Relaxed structures from a DFT study of Ta at the coincidence interface of Mo(110) with TiN(001)

They can include metastable forms and reference structures, such as a clean host or a free molecule. Learned potentials proposed many of the starting structures, and made any amorphous part.

A periodic cell (Mo69N40TaTi40), relaxed in r2SCAN with the first 32 atoms held:
150
Lattice="8.1857 0 0 1.819 10.29 0 0 0 22.2019" pbc="T T T"
N 4.09 0.006 18.455
N 6.087 2.063 18.514
N 3.911 8.24 18.514
N 8.182 0.006 18.633
Ti 6.169 0.065 18.627
Ti 4.034 2.012 18.583
Ti 6.021 4.099 18.626
Ti 3.978 6.204 18.626
Ti 5.964 8.291 18.583
Ti 3.829 10.238 18.627
N 2.019 2.012 18.674
Ti 8.172 2.114 18.725
N 4.009 4.093 18.707
N 8.087 4.115 18.713
Ti 1.993 4.153 18.685
N 1.911 6.188 18.713
N 5.989 6.21 18.707
Ti 8.005 6.15 18.685
Ti 1.826 8.189 18.725
N 7.979 8.291 18.674
Mo 4.085 3.926 20.912
Mo 5.914 6.377 20.912
Mo 2.296 1.406 21.02
Mo 7.702 8.897 21.02
Mo 7.676 1.219 21.227
Mo 5.025 1.287 21.184
Mo 6.89 3.856 21.203
Mo 3.109 6.447 21.203
Mo 4.973 9.016 21.184
Mo 2.322 9.084 21.227
Mo 1.296 3.853 21.275
Mo 8.702 6.45 21.275
Mo 4.091 0.01 1.067
Mo 3.176 2.606 1.114
Mo 5.881 2.584 1.1
Mo 4.998 5.152 1.096
Mo 4.118 7.725 1.101
Mo 6.82 7.7 1.114
Mo 1.369 0.05 1.16
Mo 0.457 2.556 1.172
Mo 2.302 5.147 1.152
Mo 7.696 5.162 1.153
Mo 9.54 7.752 1.173
Mo 8.627 10.259 1.16
Mo 2.287 1.296 3.352
Mo 4.992 1.301 3.356
Mo 7.716 1.299 3.375
Mo 1.359 3.867 3.368
Mo 4.099 3.871 3.356
Mo 6.808 3.871 3.359
Mo 3.189 6.442 3.358
Mo 5.902 6.445 3.357
Mo 8.636 6.446 3.367
Mo 2.281 9.015 3.37
Mo 5.002 9.014 3.359
Mo 7.71 9.021 3.355
Mo 1.366 0.015 5.593
Mo 4.09 0.016 5.575
Mo 6.805 0.017 5.583
Mo 0.459 2.584 5.574
Mo 3.183 2.59 5.6
Mo 5.901 2.589 5.581
Mo 2.277 5.157 5.57
Mo 5 5.159 5.598
Mo 7.721 5.159 5.58
Mo 4.102 7.729 5.569
Mo 6.808 7.729 5.6
Mo 9.533 7.732 5.563
Mo 2.279 9.064 7.748
Mo 2.296 1.313 7.789
Mo 7.731 1.289 7.806
Mo 5.029 1.359 7.848
Mo 1.345 3.843 7.801
Mo 4.097 3.902 7.831
Mo 6.889 3.883 7.778
Mo 3.112 6.432 7.759
Mo 5.899 6.419 7.832
Mo 8.649 6.478 7.792
Mo 7.71 9.021 7.786
Mo 4.969 8.972 7.863
Mo 6.41 0.119 9.969
Mo 3.732 2.035 10.036
Mo 8.375 2.435 9.998
Ta 1.661 7.898 9.992
Mo 6.296 8.252 10.025
Mo 3.61 10.172 9.972
Mo 5.73 4.027 10.075
Mo 2.208 4.509 10.089
Mo 7.817 5.777 10.089
Mo 4.249 6.258 10.082
Ti 0.001 0.005 12.115
Ti 4.096 0.002 12.054
Ti 2.001 2.082 12.128
Ti 6.093 2.059 12.132
Ti 3.921 8.24 12.147
N 2.034 0 12.167
N 6.153 0.009 12.168
N 4.032 2.046 12.204
N 8.152 2.071 12.188
Ti 4 4.128 12.21
Ti 8.1 4.108 12.2
Ti 1.902 6.171 12.237
Ti 6.009 6.163 12.216
N 1.853 8.214 12.178
N 5.975 8.246 12.196
Ti 7.996 8.213 12.161
N 1.964 4.135 12.266
N 6.04 4.095 12.252
N 3.969 6.195 12.257
N 8.038 6.151 12.273
N 4.092 0.003 14.245
Ti 2.041 0 14.274
Ti 6.143 0.011 14.278
N 8.184 0.003 14.287
Ti 4.042 2.046 14.299
N 1.998 2.059 14.316
N 6.094 2.057 14.284
Ti 8.144 2.06 14.3
Ti 6.04 4.104 14.347
Ti 3.964 6.189 14.345
Ti 1.86 8.235 14.286
N 3.909 8.239 14.289
N 8.005 8.235 14.322
Ti 5.96 8.25 14.298
Ti 1.962 4.121 14.363
N 4 4.117 14.358
N 8.093 4.117 14.356
N 1.91 6.176 14.365
N 6.003 6.177 14.359
Ti 8.039 6.17 14.363
N 2.041 0.005 16.444
Ti 4.089 0.005 16.442
N 6.141 0.004 16.444
Ti 8.184 0.004 16.486
Ti 1.988 2.053 16.512
N 4.044 2.059 16.451
Ti 6.103 2.051 16.458
N 8.141 2.057 16.485
N 1.951 4.117 16.532
Ti 3.994 4.114 16.534
N 6.049 4.121 16.499
Ti 8.101 4.108 16.513
Ti 1.9 6.189 16.511
N 3.951 6.178 16.497
Ti 6.007 6.186 16.535
N 8.05 6.181 16.53
N 1.858 8.242 16.489
Ti 3.896 8.248 16.458
N 5.956 8.24 16.451
Ti 8.013 8.247 16.51

A periodic cell (Mo69N40TaTi40), relaxed in r2SCAN with the first 32 atoms held:
150
Lattice="8.1857 0 0 1.819 10.29 0 0 0 22.2019" pbc="T T T"
N 4.09 0.006 18.455
N 6.087 2.063 18.514
N 3.911 8.24 18.514
N 8.182 0.006 18.633
Ti 6.169 0.065 18.627
Ti 4.034 2.012 18.583
Ti 6.021 4.099 18.626
Ti 3.978 6.204 18.626
Ti 5.964 8.291 18.583
Ti 3.829 10.238 18.627
N 2.019 2.012 18.674
Ti 8.172 2.114 18.725
N 4.009 4.093 18.707
N 8.087 4.115 18.713
Ti 1.993 4.153 18.685
N 1.911 6.188 18.713
N 5.989 6.21 18.707
Ti 8.005 6.15 18.685
Ti 1.826 8.189 18.725
N 7.979 8.291 18.674
Mo 4.085 3.926 20.912
Mo 5.914 6.377 20.912
Mo 2.296 1.406 21.02
Mo 7.702 8.897 21.02
Mo 7.676 1.219 21.227
Mo 5.025 1.287 21.184
Mo 6.89 3.856 21.203
Mo 3.109 6.447 21.203
Mo 4.973 9.016 21.184
Mo 2.322 9.084 21.227
Mo 1.296 3.853 21.275
Mo 8.702 6.45 21.275
Mo 4.089 0.011 1.068
Mo 3.177 2.61 1.112
Mo 5.88 2.586 1.099
Mo 4.999 5.156 1.096
Mo 4.116 7.726 1.1
Mo 6.82 7.702 1.114
Mo 1.37 0.051 1.16
Mo 0.457 2.558 1.173
Mo 2.301 5.149 1.152
Mo 7.696 5.164 1.151
Mo 9.541 7.754 1.173
Mo 8.628 10.26 1.159
Mo 2.284 1.297 3.354
Mo 4.991 1.304 3.354
Mo 7.716 1.302 3.371
Mo 1.359 3.871 3.364
Mo 4.094 3.873 3.355
Mo 6.809 3.873 3.359
Mo 3.188 6.445 3.359
Mo 5.899 6.446 3.354
Mo 8.635 6.45 3.368
Mo 2.281 9.016 3.371
Mo 5.004 9.014 3.358
Mo 7.709 9.023 3.354
Mo 1.37 0.017 5.59
Mo 4.082 0.021 5.564
Mo 6.813 0.017 5.576
Mo 0.458 2.586 5.575
Mo 3.178 2.598 5.595
Mo 5.898 2.597 5.567
Mo 2.273 5.165 5.579
Mo 4.997 5.166 5.596
Mo 7.719 5.161 5.575
Mo 4.093 7.736 5.58
Mo 6.81 7.731 5.603
Mo 9.538 7.737 5.57
Mo 2.289 1.311 7.794
Mo 7.736 1.294 7.777
Mo 5.018 1.373 7.81
Mo 1.338 3.856 7.799
Mo 4.084 3.911 7.829
Mo 6.881 3.891 7.775
Mo 3.106 6.442 7.777
Mo 5.895 6.413 7.826
Mo 8.646 6.483 7.812
Mo 7.691 9.008 7.752
Mo 2.256 9.051 7.802
Mo 4.963 8.978 7.863
Ta 6.394 0.127 9.964
Mo 3.759 2.016 10.042
Mo 8.372 2.423 10.006
Mo 1.64 7.889 10
Mo 6.272 8.235 10.037
Mo 3.58 10.179 9.966
Mo 5.729 3.993 10.072
Mo 2.215 4.478 10.088
Mo 7.804 5.762 10.084
Mo 4.271 6.249 10.078
Ti 2.002 2.077 12.135
Ti 3.913 8.233 12.123
Ti 8.008 8.206 12.138
Ti 1.831 10.288 12.147
Ti 5.911 10.286 12.078
N 6.16 0.007 12.162
N 4.03 2.045 12.214
Ti 6.092 2.062 12.166
N 8.156 2.073 12.199
Ti 3.997 4.125 12.209
Ti 8.103 4.108 12.199
Ti 1.902 6.176 12.199
Ti 6.009 6.153 12.207
N 1.86 8.215 12.194
N 5.974 8.239 12.2
N 3.854 10.284 12.164
N 1.965 4.131 12.27
N 6.041 4.091 12.254
N 3.967 6.194 12.251
N 8.043 6.152 12.264
N 0.001 0 14.296
N 4.093 -0.001 14.25
Ti 6.145 0.006 14.265
Ti 4.04 2.045 14.298
N 1.998 2.058 14.319
N 6.095 2.055 14.295
Ti 8.147 2.061 14.301
Ti 3.962 6.189 14.344
Ti 1.862 8.227 14.301
N 3.911 8.236 14.284
Ti 5.961 8.244 14.294
N 8.005 8.232 14.317
Ti 3.862 10.283 14.277
Ti 1.962 4.123 14.363
N 4.001 4.117 14.358
Ti 6.041 4.106 14.352
N 8.094 4.117 14.357
N 1.911 6.174 14.354
N 6.003 6.176 14.355
Ti 8.042 6.17 14.362
N 2.042 0.004 16.446
Ti 4.091 0.004 16.442
N 6.142 0.003 16.448
N 5.957 8.239 16.449
Ti 8.185 0.003 16.484
Ti 1.989 2.052 16.515
N 4.044 2.058 16.452
Ti 6.103 2.051 16.459
N 8.142 2.057 16.486
N 1.951 4.116 16.532
Ti 3.994 4.114 16.535
N 6.049 4.12 16.5
Ti 8.101 4.109 16.513
Ti 1.9 6.189 16.51
N 3.952 6.177 16.497
Ti 6.008 6.185 16.532
N 8.05 6.181 16.529
N 1.859 8.241 16.485
Ti 3.899 8.246 16.459
Ti 8.012 8.245 16.513

A periodic cell (Mo69N40TaTi40), relaxed in r2SCAN with the first 32 atoms held:
150
Lattice="8.1857 0 0 1.819 10.29 0 0 0 22.2019" pbc="T T T"
N 4.09 0.006 18.455
N 6.087 2.063 18.514
N 3.911 8.24 18.514
N 8.182 0.006 18.633
Ti 6.169 0.065 18.627
Ti 4.034 2.012 18.583
Ti 6.021 4.099 18.626
Ti 3.978 6.204 18.626
Ti 5.964 8.291 18.583
Ti 3.829 10.238 18.627
N 2.019 2.012 18.674
Ti 8.172 2.114 18.725
N 4.009 4.093 18.707
N 8.087 4.115 18.713
Ti 1.993 4.153 18.685
N 1.911 6.188 18.713
N 5.989 6.21 18.707
Ti 8.005 6.15 18.685
Ti 1.826 8.189 18.725
N 7.979 8.291 18.674
Mo 4.085 3.926 20.912
Mo 5.914 6.377 20.912
Mo 2.296 1.406 21.02
Mo 7.702 8.897 21.02
Mo 7.676 1.219 21.227
Mo 5.025 1.287 21.184
Mo 6.89 3.856 21.203
Mo 3.109 6.447 21.203
Mo 4.973 9.016 21.184
Mo 2.322 9.084 21.227
Mo 1.296 3.853 21.275
Mo 8.702 6.45 21.275
Mo 4.092 0.008 1.069
Mo 3.178 2.604 1.115
Mo 5.881 2.582 1.1
Mo 5 5.151 1.096
Mo 4.12 7.724 1.098
Mo 6.822 7.699 1.113
Mo 1.37 0.048 1.162
Mo 0.459 2.554 1.173
Mo 2.304 5.146 1.152
Mo 7.697 5.16 1.152
Mo 9.542 7.752 1.172
Mo 8.629 10.259 1.159
Mo 2.291 1.294 3.357
Mo 4.995 1.297 3.36
Mo 7.719 1.297 3.375
Mo 1.364 3.863 3.366
Mo 4.102 3.867 3.356
Mo 6.812 3.867 3.359
Mo 3.189 6.442 3.357
Mo 5.903 6.444 3.354
Mo 8.64 6.444 3.363
Mo 2.285 9.017 3.368
Mo 5.006 9.013 3.357
Mo 7.714 9.019 3.359
Mo 1.369 0.011 5.596
Mo 4.092 0.013 5.577
Mo 6.812 0.009 5.595
Mo 0.465 2.578 5.576
Mo 3.188 2.588 5.604
Mo 5.905 2.586 5.582
Mo 7.723 5.149 5.561
Mo 2.288 5.153 5.566
Mo 5 5.157 5.592
Mo 4.099 7.729 5.573
Mo 6.81 7.729 5.59
Mo 9.541 7.732 5.573
Mo 8.686 6.492 7.726
Mo 2.296 1.303 7.801
Mo 5.035 1.344 7.85
Mo 7.736 1.28 7.81
Mo 1.337 3.844 7.799
Mo 4.087 3.904 7.83
Mo 6.886 3.89 7.77
Mo 3.126 6.436 7.781
Mo 5.906 6.408 7.811
Mo 4.968 8.968 7.846
Mo 7.71 9.014 7.802
Mo 2.275 9.05 7.799
Mo 6.394 0.157 9.963
Mo 3.756 2.037 10.036
Mo 8.362 2.457 10
Mo 1.659 7.877 10.003
Mo 3.614 10.148 9.968
Mo 5.726 3.992 10.084
Mo 2.181 4.495 10.098
Ta 7.826 5.823 10.062
Mo 4.294 6.27 10.074
Mo 6.237 8.274 10.052
Ti 4.09 0.01 12.065
Ti 8.185 0.007 12.098
Ti 2 2.08 12.121
Ti 6.092 2.052 12.135
Ti 3.913 8.243 12.124
Ti 8.001 8.218 12.129
N 2.03 0.001 12.172
N 6.152 0.006 12.171
N 4.031 2.05 12.212
N 8.151 2.073 12.189
Ti 3.997 4.131 12.221
Ti 8.096 4.101 12.241
Ti 1.908 6.186 12.196
Ti 5.992 6.162 12.228
N 1.853 8.227 12.187
N 5.968 8.253 12.213
N 1.965 4.134 12.271
N 6.033 4.091 12.261
N 3.963 6.201 12.252
N 8.034 6.15 12.25
N 4.091 0.004 14.247
Ti 2.037 -0.001 14.28
Ti 6.144 0.008 14.279
N 8.183 0.003 14.282
Ti 4.038 2.047 14.303
N 1.996 2.061 14.317
N 6.093 2.057 14.288
Ti 8.146 2.058 14.306
Ti 6.035 4.105 14.349
Ti 3.956 6.193 14.349
Ti 8.04 6.174 14.347
Ti 1.856 8.238 14.295
N 3.907 8.241 14.284
N 8.002 8.236 14.315
Ti 5.959 8.252 14.297
Ti 1.962 4.124 14.362
N 3.998 4.12 14.36
N 8.091 4.118 14.362
N 1.907 6.179 14.356
N 5.999 6.178 14.361
N 2.04 0.006 16.446
Ti 4.09 0.005 16.441
N 6.14 0.004 16.445
Ti 8.183 0.005 16.485
Ti 1.988 2.053 16.515
N 4.043 2.06 16.454
Ti 6.101 2.052 16.459
N 8.141 2.057 16.488
N 1.949 4.119 16.53
Ti 3.992 4.116 16.532
N 6.048 4.122 16.499
Ti 8.099 4.109 16.505
Ti 1.897 6.191 16.514
N 3.949 6.18 16.499
Ti 6.006 6.187 16.532
N 8.048 6.183 16.531
N 1.857 8.242 16.483
Ti 3.895 8.249 16.459
N 5.955 8.24 16.45
Ti 8.012 8.246 16.511

A periodic cell (Mo69N40TaTi40), relaxed in r2SCAN with the first 32 atoms held:
150
Lattice="8.1857 0 0 1.819 10.29 0 0 0 22.2019" pbc="T T T"
N 4.09 0.006 18.455
N 6.087 2.063 18.514
N 3.911 8.24 18.514
N 8.182 0.006 18.633
Ti 6.169 0.065 18.627
Ti 4.034 2.012 18.583
Ti 6.021 4.099 18.626
Ti 3.978 6.204 18.626
Ti 5.964 8.291 18.583
Ti 3.829 10.238 18.627
N 2.019 2.012 18.674
Ti 8.172 2.114 18.725
N 4.009 4.093 18.707
N 8.087 4.115 18.713
Ti 1.993 4.153 18.685
N 1.911 6.188 18.713
N 5.989 6.21 18.707
Ti 8.005 6.15 18.685
Ti 1.826 8.189 18.725
N 7.979 8.291 18.674
Mo 4.085 3.926 20.912
Mo 5.914 6.377 20.912
Mo 2.296 1.406 21.02
Mo 7.702 8.897 21.02
Mo 7.676 1.219 21.227
Mo 5.025 1.287 21.184
Mo 6.89 3.856 21.203
Mo 3.109 6.447 21.203
Mo 4.973 9.016 21.184
Mo 2.322 9.084 21.227
Mo 1.296 3.853 21.275
Mo 8.702 6.45 21.275
Mo 4.088 0.012 1.067
Mo 3.175 2.61 1.113
Mo 5.878 2.587 1.099
Mo 4.998 5.155 1.096
Mo 4.115 7.727 1.1
Mo 6.819 7.702 1.112
Mo 1.368 0.053 1.159
Mo 0.455 2.559 1.174
Mo 2.3 5.149 1.152
Mo 7.694 5.163 1.152
Mo 9.539 7.754 1.172
Mo 8.626 10.262 1.158
Mo 2.281 1.3 3.352
Mo 4.991 1.305 3.357
Mo 7.712 1.306 3.369
Mo 1.357 3.872 3.367
Mo 4.093 3.873 3.358
Mo 6.805 3.876 3.362
Mo 3.185 6.444 3.358
Mo 5.896 6.448 3.355
Mo 8.633 6.449 3.365
Mo 2.275 9.02 3.368
Mo 4.999 9.018 3.353
Mo 7.707 9.025 3.353
Mo 1.356 0.029 5.584
Mo 4.079 0.029 5.558
Mo 6.803 0.019 5.589
Mo 3.18 2.599 5.603
Mo 5.897 2.593 5.58
Mo 8.64 2.587 5.578
Mo 2.266 5.169 5.581
Mo 4.994 5.167 5.602
Mo 7.715 5.165 5.576
Mo 4.082 7.737 5.562
Mo 6.807 7.726 5.585
Mo 9.533 7.739 5.568
Mo 7.715 9.042 7.749
Mo 2.287 1.311 7.799
Mo 7.734 1.296 7.805
Mo 1.331 3.86 7.8
Mo 4.081 3.903 7.831
Mo 6.879 3.894 7.781
Mo 3.094 6.444 7.776
Mo 5.879 6.426 7.814
Mo 8.629 6.502 7.813
Mo 4.944 8.993 7.781
Mo 2.259 9.052 7.8
Mo 5.026 1.354 7.856
Mo 6.411 0.145 9.971
Mo 3.751 2.009 10.048
Mo 8.369 2.436 10.002
Mo 1.635 7.875 9.988
Ta 6.259 8.248 10.009
Mo 3.62 10.155 9.97
Mo 5.719 4.002 10.077
Mo 2.226 4.474 10.092
Mo 7.832 5.763 10.099
Mo 4.241 6.231 10.092
Ti 4.095 0.006 12.094
Ti 2.001 2.075 12.127
Ti 6.098 2.05 12.132
Ti 3.918 8.236 12.134
Ti 1.824 10.287 12.106
N 6.162 0.005 12.174
N 4.035 2.041 12.213
N 8.155 2.065 12.193
Ti 4.001 4.116 12.219
Ti 8.103 4.1 12.207
Ti 1.905 6.176 12.195
Ti 6.014 6.15 12.216
N 1.864 8.218 12.185
N 5.984 8.242 12.19
Ti 8.022 8.208 12.161
N 3.852 10.287 12.176
N 1.967 4.129 12.274
N 6.042 4.088 12.257
N 8.051 6.146 12.267
N 3.967 6.192 12.254
Ti 6.149 0.006 14.274
Ti 4.043 2.043 14.305
N 2 2.056 14.319
N 6.097 2.053 14.288
Ti 8.149 2.056 14.303
Ti 3.963 6.186 14.342
Ti 1.864 8.23 14.299
N 3.913 8.235 14.286
Ti 5.965 8.245 14.282
N 8.008 8.231 14.322
N 1.821 10.288 14.286
Ti 3.86 10.285 14.276
N 5.915 10.289 14.253
Ti 1.964 4.121 14.366
N 4.003 4.115 14.36
Ti 6.043 4.102 14.352
N 8.096 4.114 14.357
N 1.914 6.173 14.355
N 6.006 6.173 14.358
Ti 8.047 6.166 14.358
N 2.042 0.004 16.444
Ti 4.091 0.003 16.441
N 6.142 0.002 16.444
Ti 0 0.002 16.489
Ti 6.104 2.05 16.461
Ti 1.989 2.052 16.515
N 4.045 2.058 16.453
N 8.143 2.055 16.487
N 1.952 4.115 16.532
Ti 3.995 4.113 16.532
N 6.051 4.119 16.5
Ti 8.102 4.107 16.51
Ti 1.902 6.189 16.513
N 3.953 6.178 16.496
Ti 6.008 6.184 16.535
N 8.052 6.18 16.529
N 1.86 8.24 16.485
Ti 3.9 8.245 16.459
N 5.958 8.238 16.452
Ti 8.014 8.244 16.51

A periodic cell (Mo69N40TaTi40), relaxed in r2SCAN with the first 32 atoms held:
150
Lattice="8.1857 0 0 1.819 10.29 0 0 0 22.2019" pbc="T T T"
N 4.09 0.006 18.455
N 6.087 2.063 18.514
N 3.911 8.24 18.514
N 8.182 0.006 18.633
Ti 6.169 0.065 18.627
Ti 4.034 2.012 18.583
Ti 6.021 4.099 18.626
Ti 3.978 6.204 18.626
Ti 5.964 8.291 18.583
Ti 3.829 10.238 18.627
N 2.019 2.012 18.674
Ti 8.172 2.114 18.725
N 4.009 4.093 18.707
N 8.087 4.115 18.713
Ti 1.993 4.153 18.685
N 1.911 6.188 18.713
N 5.989 6.21 18.707
Ti 8.005 6.15 18.685
Ti 1.826 8.189 18.725
N 7.979 8.291 18.674
Mo 4.085 3.926 20.912
Mo 5.914 6.377 20.912
Mo 2.296 1.406 21.02
Mo 7.702 8.897 21.02
Mo 7.676 1.219 21.227
Mo 5.025 1.287 21.184
Mo 6.89 3.856 21.203
Mo 3.109 6.447 21.203
Mo 4.973 9.016 21.184
Mo 2.322 9.084 21.227
Mo 1.296 3.853 21.275
Mo 8.702 6.45 21.275
Mo 4.091 0.003 1.07
Mo 3.179 2.6 1.115
Mo 5.882 2.577 1.103
Mo 5.002 5.145 1.1
Mo 4.119 7.718 1.1
Mo 6.822 7.694 1.116
Mo 1.372 0.043 1.163
Mo 0.458 2.549 1.176
Mo 2.304 5.14 1.152
Mo 7.698 5.156 1.153
Mo 9.543 7.746 1.174
Mo 8.63 10.252 1.161
Mo 2.288 1.282 3.356
Mo 4.997 1.285 3.358
Mo 7.721 1.284 3.373
Mo 1.364 3.851 3.371
Mo 4.099 3.857 3.358
Mo 6.81 3.854 3.366
Mo 3.193 6.428 3.359
Mo 5.904 6.43 3.359
Mo 8.64 6.43 3.367
Mo 2.284 9.002 3.374
Mo 5.01 9.002 3.361
Mo 7.715 9.005 3.355
Mo 0.466 2.565 5.573
Mo 3.197 2.565 5.611
Mo 5.915 2.572 5.576
Mo 2.278 5.141 5.577
Mo 5.002 5.142 5.598
Mo 7.728 5.141 5.58
Mo 4.1 7.706 5.576
Mo 6.819 7.702 5.597
Mo 9.545 7.712 5.573
Mo 3.19 10.282 5.584
Mo 5.906 10.279 5.57
Mo 8.626 10.284 5.602
Mo 7.766 1.243 7.803
Mo 2.265 1.283 7.795
Mo 1.35 3.821 7.811
Mo 4.087 3.912 7.834
Mo 6.893 3.862 7.782
Mo 3.115 6.411 7.775
Mo 5.913 6.395 7.833
Mo 8.664 6.455 7.804
Mo 4.967 8.943 7.841
Mo 2.272 9.01 7.804
Mo 7.725 8.963 7.792
Ta 5.032 1.314 7.931
Mo 6.489 0.077 9.985
Mo 8.33 2.455 9.997
Mo 1.649 7.865 10.01
Mo 6.257 8.291 10.034
Mo 3.626 10.129 9.966
Mo 3.63 2.098 10.066
Mo 5.729 4.059 10.081
Mo 2.174 4.545 10.091
Mo 7.785 5.82 10.093
Mo 4.271 6.292 10.077
Ti 0.002 0.007 12.106
Ti 4.084 0.015 12.053
Ti 1.985 2.096 12.123
Ti 6.085 2.067 12.118
Ti 3.911 8.25 12.131
Ti 8 8.222 12.133
N 2.028 0.011 12.174
N 6.15 0.019 12.162
N 4.022 2.058 12.199
N 8.14 2.082 12.189
Ti 3.988 4.149 12.213
Ti 8.09 4.125 12.192
Ti 1.897 6.197 12.208
Ti 6.001 6.181 12.21
N 1.851 8.233 12.198
N 5.97 8.26 12.208
N 6.03 4.107 12.252
N 1.951 4.152 12.27
N 3.96 6.212 12.256
N 8.034 6.17 12.273
N 4.088 0.012 14.242
Ti 2.036 0.008 14.275
Ti 6.139 0.018 14.269
N 8.179 0.012 14.286
N 1.993 2.069 14.317
Ti 4.037 2.055 14.288
N 6.089 2.066 14.278
Ti 8.138 2.069 14.295
Ti 6.035 4.114 14.343
Ti 1.855 8.244 14.304
N 3.905 8.248 14.287
N 8 8.245 14.316
Ti 5.958 8.259 14.299
Ti 1.954 4.132 14.362
N 3.995 4.127 14.356
N 8.087 4.127 14.353
N 1.905 6.186 14.359
Ti 3.957 6.199 14.35
N 5.998 6.186 14.357
Ti 8.036 6.181 14.365
N 2.038 0.01 16.445
Ti 4.087 0.011 16.441
N 6.139 0.009 16.443
N 4.041 2.064 16.449
Ti 8.181 0.01 16.485
Ti 1.986 2.058 16.513
Ti 6.1 2.056 16.459
N 8.139 2.062 16.482
N 1.948 4.122 16.53
Ti 3.991 4.117 16.53
N 6.047 4.125 16.496
Ti 8.098 4.113 16.511
Ti 1.897 6.194 16.512
N 3.949 6.183 16.499
Ti 6.005 6.19 16.533
N 8.047 6.187 16.531
N 1.856 8.247 16.487
N 5.954 8.245 16.45
Ti 3.896 8.253 16.458
Ti 8.01 8.252 16.51

A periodic cell (Mo69N40TaTi40), relaxed in r2SCAN with the first 32 atoms held:
150
Lattice="8.1857 0 0 1.819 10.29 0 0 0 22.2019" pbc="T T T"
N 4.09 0.006 18.455
N 6.087 2.063 18.514
N 3.911 8.24 18.514
N 8.182 0.006 18.633
Ti 6.169 0.065 18.627
Ti 4.034 2.012 18.583
Ti 6.021 4.099 18.626
Ti 3.978 6.204 18.626
Ti 5.964 8.291 18.583
Ti 3.829 10.238 18.627
N 2.019 2.012 18.674
Ti 8.172 2.114 18.725
N 4.009 4.093 18.707
N 8.087 4.115 18.713
Ti 1.993 4.153 18.685
N 1.911 6.188 18.713
N 5.989 6.21 18.707
Ti 8.005 6.15 18.685
Ti 1.826 8.189 18.725
N 7.979 8.291 18.674
Mo 4.085 3.926 20.912
Mo 5.914 6.377 20.912
Mo 2.296 1.406 21.02
Mo 7.702 8.897 21.02
Mo 7.676 1.219 21.227
Mo 5.025 1.287 21.184
Mo 6.89 3.856 21.203
Mo 3.109 6.447 21.203
Mo 4.973 9.016 21.184
Mo 2.322 9.084 21.227
Mo 1.296 3.853 21.275
Mo 8.702 6.45 21.275
Mo 4.089 0.013 1.068
Mo 3.176 2.611 1.112
Mo 5.879 2.588 1.099
Mo 4.998 5.158 1.095
Mo 4.116 7.73 1.101
Mo 6.82 7.706 1.114
Mo 1.369 0.053 1.161
Mo 0.457 2.56 1.173
Mo 2.302 5.153 1.152
Mo 7.694 5.167 1.151
Mo 9.54 7.757 1.173
Mo 8.627 10.264 1.16
Mo 2.285 1.302 3.354
Mo 4.99 1.308 3.357
Mo 7.715 1.305 3.372
Mo 1.359 3.875 3.362
Mo 4.094 3.879 3.354
Mo 6.807 3.878 3.354
Mo 3.185 6.453 3.358
Mo 5.899 6.455 3.356
Mo 8.634 6.458 3.366
Mo 2.279 9.024 3.373
Mo 5.001 9.022 3.361
Mo 7.709 9.029 3.358
Mo 1.364 0.031 5.597
Mo 4.086 0.026 5.578
Mo 6.805 0.024 5.592
Mo 0.461 2.592 5.565
Mo 3.18 2.603 5.594
Mo 5.899 2.592 5.566
Mo 2.274 5.176 5.571
Mo 4.995 5.177 5.586
Mo 7.721 5.174 5.564
Mo 4.091 7.746 5.577
Mo 6.806 7.737 5.604
Mo 9.534 7.75 5.579
Mo 6.906 3.916 7.715
Mo 2.281 1.32 7.793
Mo 7.724 1.302 7.808
Mo 5.026 1.376 7.844
Mo 1.34 3.864 7.797
Mo 4.077 3.913 7.802
Mo 3.104 6.446 7.773
Mo 5.896 6.431 7.828
Mo 8.649 6.506 7.795
Mo 7.702 9.037 7.801
Mo 2.261 9.061 7.805
Mo 4.962 8.992 7.855
Mo 6.388 0.177 9.965
Mo 8.361 2.435 10.011
Mo 1.663 7.857 9.991
Mo 6.275 8.258 10.021
Mo 3.609 10.164 9.971
Mo 3.744 1.992 10.057
Ta 5.769 3.962 10.076
Mo 2.258 4.456 10.088
Mo 7.84 5.785 10.083
Mo 4.252 6.26 10.084
Ti 2.004 2.072 12.146
Ti 3.914 8.237 12.127
Ti 8.01 8.212 12.116
Ti 1.823 10.284 12.094
Ti 5.915 10.277 12.07
N 4.032 2.031 12.22
Ti 6.101 2.025 12.172
N 8.159 2.06 12.198
Ti 3.994 4.121 12.234
N 6.037 4.08 12.248
Ti 8.102 4.103 12.198
Ti 1.909 6.178 12.188
Ti 6.01 6.164 12.207
N 1.857 8.217 12.188
N 5.978 8.237 12.2
N 3.853 10.281 12.176
N 7.976 10.283 12.174
N 1.964 4.13 12.271
N 3.967 6.195 12.255
N 8.046 6.151 12.257
Ti 4.041 2.039 14.299
N 6.096 2.05 14.296
N 1.999 2.055 14.321
Ti 8.149 2.055 14.305
Ti 6.042 4.103 14.334
Ti 3.962 6.187 14.342
Ti 1.86 8.229 14.299
N 3.911 8.234 14.282
Ti 5.963 8.241 14.297
N 8.006 8.229 14.312
N 1.82 10.286 14.286
Ti 3.859 10.281 14.281
N 5.914 10.285 14.25
Ti 7.968 10.288 14.287
Ti 1.961 4.122 14.363
N 4.001 4.114 14.367
N 8.095 4.114 14.358
N 1.911 6.173 14.352
N 6.004 6.173 14.354
Ti 8.044 6.169 14.353
N 2.042 0.003 16.447
Ti 4.091 0.002 16.442
N 6.142 0.001 16.448
Ti 0 0.001 16.489
Ti 1.988 2.052 16.511
N 4.045 2.057 16.453
Ti 6.104 2.05 16.456
N 8.142 2.055 16.487
N 1.951 4.116 16.531
Ti 3.995 4.114 16.535
N 6.05 4.119 16.499
Ti 8.101 4.108 16.514
Ti 1.9 6.188 16.512
N 3.952 6.177 16.496
Ti 6.008 6.183 16.533
N 8.05 6.179 16.526
N 1.859 8.24 16.485
Ti 3.899 8.245 16.457
N 5.958 8.237 16.45
Ti 8.013 8.243 16.511
